Relaxed point defects in MgSiN2 (R-3m)

Each is one defect in a periodic cell, named by the atoms that it adds and removes. Nearby atoms may have rearranged, and its site needn't be the most stable one. Unless it was free, the lattice is the bulk crystal's, which may come from another functional.

One interstitial F atom (FMg20N40Si20, charge -1), loosely relaxed in r2SCAN:
81
Lattice="7.0676 4.0805 -4.8468 -7.0676 4.0805 -4.8468 0 9.7931 0" pbc="T T T"
Mg -0.011 13.052 -9.668
N -1.323 9.035 -8.403
N 1.425 8.972 -8.274
N 0.006 11.438 -8.267
N -1.408 13.847 -8.274
N 1.405 13.88 -8.26
N -0.004 16.319 -8.298
Si -1.422 7.344 -7.365
Si -2.827 9.782 -7.36
Si 1.401 7.351 -7.258
Si -0.005 9.79 -7.282
Si -1.414 12.232 -7.251
Si -2.828 14.683 -7.296
Si -0.007 14.688 -7.259
Si 2.81 9.79 -7.227
Si 1.407 12.225 -7.222
Si 2.835 14.705 -7.223
N -2.828 8.152 -6.764
N -4.232 5.707 -6.259
N -1.424 5.707 -6.259
N -0.017 8.157 -6.256
N -4.236 10.597 -6.252
N -1.42 10.597 -6.251
N 1.391 5.73 -6.245
N 4.24 5.766 -6.188
N 2.819 8.163 -6.226
N 1.37 10.582 -6.179
N 4.24 10.576 -6.213
N -2.828 13.043 -6.23
N -0.007 13.056 -6.22
N 2.812 13.065 -6.204
Mg 1.398 4.094 -4.855
Mg 2.823 11.406 -4.863
Mg 5.656 11.406 -4.863
Mg 4.239 4.083 -4.833
Mg -2.828 6.389 -4.842
Mg -5.635 6.535 -4.831
Mg -0.022 6.535 -4.831
Mg 2.811 6.546 -4.848
Mg 5.669 6.546 -4.849
Mg -4.368 9.048 -4.834
Mg -1.291 9.045 -4.834
Mg 1.422 8.972 -4.821
Mg 4.24 8.972 -4.827
Mg -5.661 11.437 -4.822
Mg -2.828 11.402 -4.828
Mg 0.005 11.436 -4.822
Mg -4.244 13.854 -4.83
Mg -1.412 13.854 -4.83
F -2.831 8.165 -4.722
N 2.734 4.954 -3.556
N 4.239 12.126 -3.558
N 1.415 12.238 -3.451
N -2.829 4.881 -3.426
N -0.015 4.892 -3.427
N 1.405 7.357 -3.42
N 4.24 7.351 -3.439
N 0.005 9.799 -3.413
N 2.819 9.767 -3.427
N -4.248 12.249 -3.421
N -1.409 12.249 -3.422
N -4.325 7.294 -3.309
N -1.333 7.295 -3.31
N -2.829 9.892 -3.307
Si 2.833 3.264 -2.519
Si -2.828 3.268 -2.401
Si 0.01 3.271 -2.411
Si -1.399 5.709 -2.381
Si 1.416 5.71 -2.436
Si 0.004 8.145 -2.376
Si -2.829 8.161 -2.411
Si 2.826 8.151 -2.404
Si -1.423 10.624 -2.376
Si 1.419 10.607 -2.412
N 0.022 1.649 -1.398
N -1.406 4.083 -1.38
N 1.429 4.076 -1.41
N -1.4 8.984 -1.357
N 1.419 8.975 -1.373
N 0.041 6.502 -1.333
Mg 0.013 0.014 -0.008

One interstitial F atom (FMg20N40Si20, charge +1), loosely relaxed in r2SCAN:
81
Lattice="7.0676 4.0805 -4.8468 -7.0676 4.0805 -4.8468 0 9.7931 0" pbc="T T T"
N -0.036 11.446 -8.357
N 1.348 8.964 -8.274
N 1.375 13.845 -8.348
N -1.446 13.879 -8.304
N -0.073 16.36 -8.278
N -1.409 8.955 -8.241
Si 1.394 7.157 -7.464
Si -1.597 7.278 -7.353
Si -0.003 9.946 -7.408
Si -2.857 9.787 -7.262
Si 2.861 9.86 -7.315
Si -1.468 12.241 -7.274
Si 1.392 12.258 -7.299
Si -0.063 14.614 -7.275
Si -2.882 14.674 -7.272
Si 2.771 14.659 -7.265
N 1.28 5.517 -6.322
N -4.277 5.72 -6.265
N -1.468 5.723 -6.29
N 4.185 5.743 -6.252
N -2.885 8.141 -6.276
N 3.144 8.414 -6.318
N -1.425 10.575 -6.265
N 1.363 10.59 -6.276
N 4.26 10.693 -6.286
N -0.069 13.002 -6.279
N 2.794 13.04 -6.267
N -2.861 13.051 -6.253
N -4.245 10.599 -6.237
N 1.927 7.776 -6.001
F -0.398 8.087 -6.001
Mg -4.255 4.108 -4.852
Mg -1.431 4.102 -4.872
Mg -5.672 6.539 -4.889
Mg -2.828 6.543 -4.869
Mg 5.602 6.556 -4.89
Mg -4.286 8.968 -4.861
Mg -5.678 11.397 -4.902
Mg -0.044 11.431 -4.86
Mg 2.801 11.422 -4.882
Mg 5.628 11.441 -4.879
Mg 1.375 13.838 -4.864
Mg 4.196 13.885 -4.879
Mg 0.06 6.508 -4.85
Mg 2.785 6.489 -4.798
Mg -1.538 9.03 -4.773
Mg 4.289 9.03 -4.82
Mg -2.864 11.444 -4.846
Mg 1.382 9.066 -4.704
N -2.787 4.95 -3.533
N 0 4.914 -3.469
N 2.805 4.895 -3.459
N -4.274 7.348 -3.472
N -1.412 7.376 -3.464
N -4.275 12.239 -3.472
N 1.378 12.243 -3.461
N 4.18 12.238 -3.496
N -1.447 12.253 -3.461
N 1.375 7.345 -3.362
N 4.218 7.343 -3.446
N -2.878 9.811 -3.439
N -0.042 9.811 -3.447
N 2.807 9.802 -3.441
Si -1.417 5.745 -2.46
Si -2.769 3.325 -2.449
Si -0.012 3.291 -2.438
Si 2.762 3.277 -2.439
Si 1.385 5.723 -2.422
Si -2.833 8.181 -2.419
Si -0.027 8.167 -2.415
Si 2.791 8.155 -2.413
Si -1.449 10.635 -2.419
Si 1.379 10.629 -2.411
N -0.034 1.652 -1.411
N -1.371 4.101 -1.438
N 1.395 4.085 -1.424
N -0.034 6.54 -1.387
N -1.439 9.017 -1.402
N 1.384 8.998 -1.388
Mg -0.032 0.024 -0.024
Mg -0.017 4.903 -0.036

One interstitial F atom (FMg20N40Si20, charge +3), loosely relaxed in r2SCAN:
81
Lattice="7.0676 4.0805 -4.8468 -7.0676 4.0805 -4.8468 0 9.7931 0" pbc="T T T"
N 1.357 9.01 -8.302
N -0.025 11.484 -8.329
N -1.441 13.906 -8.304
N 1.377 13.925 -8.284
N -0.052 16.359 -8.296
N -1.384 8.965 -8.218
Si 1.393 7.362 -7.841
Si -0.06 9.997 -7.364
Si -1.609 7.307 -7.348
Si 2.819 9.857 -7.306
Si -1.462 12.285 -7.27
Si 1.399 12.302 -7.29
Si -2.877 14.693 -7.304
Si -0.065 14.672 -7.309
Si 2.847 14.677 -7.277
Si -2.852 9.803 -7.232
N -4.252 5.736 -6.27
N 4.245 5.706 -6.274
N -1.382 5.783 -6.277
N -2.859 8.157 -6.252
N 1.356 10.534 -6.275
N 2.789 13.048 -6.256
N -2.83 13.092 -6.265
N -0.007 13.096 -6.261
N 1.64 7.232 -6.185
N 2.936 8.041 -6.153
N -4.244 10.611 -6.248
N -1.416 10.637 -6.25
N 4.184 10.587 -6.25
N 1.572 5.689 -6.147
F -0.334 8.285 -5.925
Mg -5.667 11.372 -4.959
Mg -4.195 13.923 -4.958
Mg -1.418 4.106 -4.851
Mg -5.669 6.562 -4.897
Mg 5.631 6.562 -4.884
Mg -4.285 8.985 -4.856
Mg 2.778 11.413 -4.862
Mg 5.607 11.421 -4.894
Mg -2.845 11.461 -4.874
Mg 4.192 13.865 -4.879
Mg 1.401 4.064 -4.803
Mg 0.01 6.539 -4.812
Mg -2.834 6.554 -4.85
Mg 1.4 8.952 -4.812
Mg 4.24 8.985 -4.811
Mg -0.025 11.432 -4.844
Mg 2.905 6.481 -4.689
Mg -1.553 9.056 -4.743
N -0.025 4.911 -3.455
N -4.285 7.363 -3.454
N 2.797 9.795 -3.452
N 1.382 12.243 -3.453
N 4.192 12.238 -3.488
N -4.261 12.259 -3.547
N -1.441 12.258 -3.465
N -2.877 4.908 -3.443
N 2.825 4.881 -3.427
N 1.397 7.346 -3.412
N -1.449 7.355 -3.441
N 4.25 7.352 -3.422
N -2.885 9.817 -3.446
N -0.033 9.795 -3.448
Si -2.79 3.262 -2.436
Si -0.025 3.279 -2.436
Si 2.767 3.279 -2.424
Si -1.438 5.721 -2.429
Si 1.381 5.714 -2.425
Si -2.857 8.164 -2.421
Si -0.032 8.165 -2.427
Si 2.797 8.17 -2.422
Si -1.434 10.627 -2.432
Si 1.38 10.619 -2.441
N -0.024 1.653 -1.413
N -1.436 4.095 -1.417
N 1.382 4.096 -1.41
N -0.04 6.536 -1.402
N -1.457 8.977 -1.408
N 1.388 8.996 -1.395
Mg -0.087 9.837 -0.116
Mg -0.035 4.914 -0.03

One interstitial F atom (FMg20N40Si20, charge +2, atomic moments summing to 0.7 μB), loosely relaxed in r2SCAN:
81
Lattice="7.0676 4.0805 -4.8468 -7.0676 4.0805 -4.8468 0 9.7931 0" pbc="T T T"
N 1.358 8.962 -8.279
N -0.029 11.456 -8.349
N -1.433 13.891 -8.294
N 1.377 13.871 -8.327
N -0.072 16.36 -8.284
N -1.4 8.956 -8.236
Si 1.384 7.219 -7.602
Si -1.608 7.287 -7.351
Si -0.023 9.96 -7.395
Si -2.857 9.793 -7.261
Si 2.862 9.862 -7.319
Si -1.46 12.253 -7.27
Si 1.395 12.269 -7.294
Si -0.042 14.643 -7.267
Si -2.875 14.682 -7.277
Si 2.788 14.663 -7.263
N 1.356 5.566 -6.279
N -4.272 5.724 -6.263
N -1.444 5.738 -6.282
N 4.192 5.735 -6.261
N -2.878 8.146 -6.271
N -1.418 10.589 -6.261
N 1.368 10.556 -6.274
N 4.233 10.645 -6.276
N -0.045 13.026 -6.27
N 2.796 13.033 -6.264
N -2.85 13.061 -6.256
N 3.115 8.301 -6.231
N -4.247 10.602 -6.245
N 1.853 7.804 -6.08
F -0.374 8.119 -5.984
Mg -1.429 4.1 -4.868
Mg -5.673 6.545 -4.891
Mg -2.833 6.542 -4.865
Mg 5.604 6.556 -4.888
Mg -4.285 8.972 -4.861
Mg -5.673 11.385 -4.928
Mg -2.857 11.442 -4.861
Mg -0.04 11.434 -4.855
Mg 2.796 11.42 -4.872
Mg 5.623 11.433 -4.882
Mg -4.241 13.904 -4.892
Mg 4.194 13.88 -4.878
Mg 0.032 6.501 -4.838
Mg 2.799 6.496 -4.789
Mg -1.545 9.03 -4.771
Mg 4.292 9.025 -4.792
Mg 1.385 13.84 -4.847
Mg 1.367 9.061 -4.679
N -2.823 4.93 -3.503
N -0.012 4.907 -3.464
N 2.809 4.894 -3.456
N -4.278 7.349 -3.468
N -1.427 7.366 -3.456
N -1.445 12.249 -3.467
N 1.378 12.24 -3.456
N 4.183 12.236 -3.493
N -4.264 12.254 -3.493
N 1.384 7.345 -3.393
N 4.226 7.343 -3.441
N -2.882 9.812 -3.439
N -0.051 9.807 -3.441
N 2.809 9.801 -3.438
Si -2.763 3.292 -2.469
Si -0.016 3.284 -2.437
Si 2.762 3.276 -2.436
Si -1.42 5.732 -2.448
Si 1.386 5.716 -2.429
Si -2.843 8.172 -2.42
Si -0.033 8.161 -2.416
Si 2.798 8.156 -2.417
Si -1.448 10.625 -2.424
Si 1.38 10.629 -2.412
N -0.035 1.649 -1.41
N -1.399 4.095 -1.436
N 1.39 4.087 -1.421
N -0.035 6.536 -1.397
N -1.448 8.998 -1.402
N 1.384 8.993 -1.394
Mg -0.05 9.822 -0.054
Mg -0.019 4.905 -0.032

One interstitial F atom (FMg38N76Si38, atomic moments summing to 0.8 μB), loosely relaxed in r2SCAN:
153
Lattice="-2.827 -6.5287 -9.6936 -4.2405 5.7127 -9.6936 7.0676 0.8161 -9.6936" pbc="T T T"
N 0 -0.002 -25.639
Mg 0.004 -1.635 -24.236
Mg -1.425 0.797 -24.24
Mg 1.421 0.796 -24.242
N -1.417 -0.817 -22.838
N 1.411 -0.817 -22.846
N -0.009 1.609 -22.822
Si 1.415 -2.443 -21.819
Si -2.831 -0.001 -21.815
Si -0.005 0.005 -21.819
Si 1.426 2.449 -21.785
N -2.827 -1.633 -20.795
N -0.005 -1.623 -20.799
N 2.825 -1.627 -20.813
N -1.423 0.815 -20.786
N 1.409 0.819 -20.806
N -0.003 3.253 -20.757
Mg -0.003 -3.259 -19.39
Mg 2.822 -3.275 -19.424
Mg -4.24 -0.822 -19.395
Mg -1.418 -0.815 -19.395
Mg 1.396 -0.809 -19.433
Mg -2.832 1.625 -19.39
Mg -0.003 1.632 -19.386
Mg 2.821 1.641 -19.423
Mg 1.415 4.08 -19.377
N 4.24 -2.538 -18.116
N 2.751 0.044 -18.116
N 2.82 -4.909 -17.985
N -4.235 -2.451 -17.989
N 1.396 -2.453 -18.01
N -1.414 -2.445 -17.989
N -5.648 -0.017 -17.992
N -2.83 -0.004 -17.989
N -0.016 0.001 -17.992
N -1.416 2.444 -17.984
N 1.408 2.459 -17.984
N 0 4.895 -17.974
N 2.83 4.894 -17.983
Si 2.769 -1.664 -17.08
Si 4.244 0.882 -17.079
Si -1.412 -4.081 -16.968
Si 1.409 -4.091 -16.968
Si 4.239 -4.079 -16.999
Si -5.654 -1.635 -16.968
Si -2.827 -1.633 -16.967
Si -0.013 -1.626 -16.97
Si -4.24 0.801 -16.97
Si -1.415 0.816 -16.968
Si 1.416 0.814 -16.998
Si -2.817 3.264 -16.968
Si -0.001 3.262 -16.964
Si 2.822 3.272 -16.968
Si 1.415 5.712 -16.964
N 4.24 -0.816 -16.554
N 2.841 -3.244 -15.969
N 1.438 -0.811 -15.969
N -5.672 1.649 -15.969
N 2.839 1.609 -15.969
N 1.412 -5.712 -15.936
N -2.826 -3.264 -15.941
N 0.007 -3.259 -15.948
N -4.241 -0.819 -15.941
N -1.415 -0.816 -15.941
N -2.836 1.633 -15.948
N -0.001 1.631 -15.945
N -1.416 4.078 -15.936
N 1.415 4.08 -15.936
N 4.243 4.071 -15.947
F 4.241 -0.818 -14.684
Mg 0 -4.893 -14.542
Mg 4.238 -2.603 -14.47
Mg -4.242 -2.455 -14.544
Mg -1.407 -2.448 -14.545
Mg 1.427 -2.44 -14.544
Mg -2.831 0.003 -14.544
Mg -0.018 0.002 -14.548
Mg 2.697 0.078 -14.471
Mg -1.418 2.445 -14.542
Mg 4.242 2.432 -14.545
Mg -4.255 2.454 -14.544
Mg 1.404 2.466 -14.546
Mg -0.001 4.895 -14.539
N -1.412 -4.084 -13.152
N -2.826 -1.633 -13.163
N -1.411 0.818 -13.153
N -4.24 -4.083 -13.147
N 1.409 -4.083 -13.14
N 2.779 -1.659 -13.053
N 5.701 -1.663 -13.052
N 0.002 -1.632 -13.147
N -4.242 0.816 -13.148
N 1.401 0.833 -13.128
N 4.243 0.869 -13.052
N -2.823 3.26 -13.14
N 0.002 3.266 -13.144
N 2.829 3.268 -13.14
N -1.412 5.709 -13.144
Si -1.416 -5.721 -12.125
Si -2.829 -3.262 -12.136
Si -0.005 -3.268 -12.126
Si 2.805 -3.261 -12.086
Si -4.237 -0.816 -12.136
Si -1.414 -0.82 -12.136
Si 1.41 -0.829 -12.092
Si 4.24 -0.818 -12.088
Si -2.822 1.627 -12.126
Si 0.008 1.632 -12.126
Si 2.842 1.648 -12.086
Si 5.646 1.641 -12.092
Si -4.233 4.058 -12.085
Si -1.412 4.076 -12.122
Si 1.415 4.083 -12.122
N -2.829 -4.904 -11.113
N -0.007 -4.906 -11.106
N -1.418 -2.454 -11.12
N 1.388 -2.467 -11.062
N -2.821 -0.002 -11.119
N 0.006 0.001 -11.112
N 2.82 0.006 -11.064
N 5.663 0.001 -11.064
N -4.213 2.433 -11.062
N -1.403 2.447 -11.106
N 1.418 2.455 -11.093
N 4.239 2.478 -11.062
N -2.823 4.889 -11.093
Mg -1.412 -4.101 -9.739
Mg -2.827 -1.633 -9.723
Mg 0.011 -1.633 -9.73
Mg 2.827 -1.635 -9.683
Mg -1.397 0.827 -9.74
Mg 1.416 0.817 -9.693
Mg 4.239 0.816 -9.683
Mg -2.819 3.263 -9.697
Mg 0.005 3.266 -9.701
Mg -4.24 5.708 -9.693
N -1.337 -0.772 -8.422
N 0.012 -3.279 -8.317
N 1.426 -0.818 -8.291
N -2.821 1.65 -8.317
N 0.01 1.645 -8.298
N 2.826 1.635 -8.29
Si -1.358 -2.484 -7.385
Si -0.002 -0.003 -7.304
Si 2.826 0.001 -7.271
Si -1.402 2.455 -7.276
N -0.026 -1.632 -6.276
N -1.421 0.792 -6.275
N 1.413 0.816 -6.251
Mg 1.434 -0.818 -4.852
Mg 0.012 1.646 -4.855
Mg -1.28 -0.743 -4.776
N 0.023 0.002 -3.434
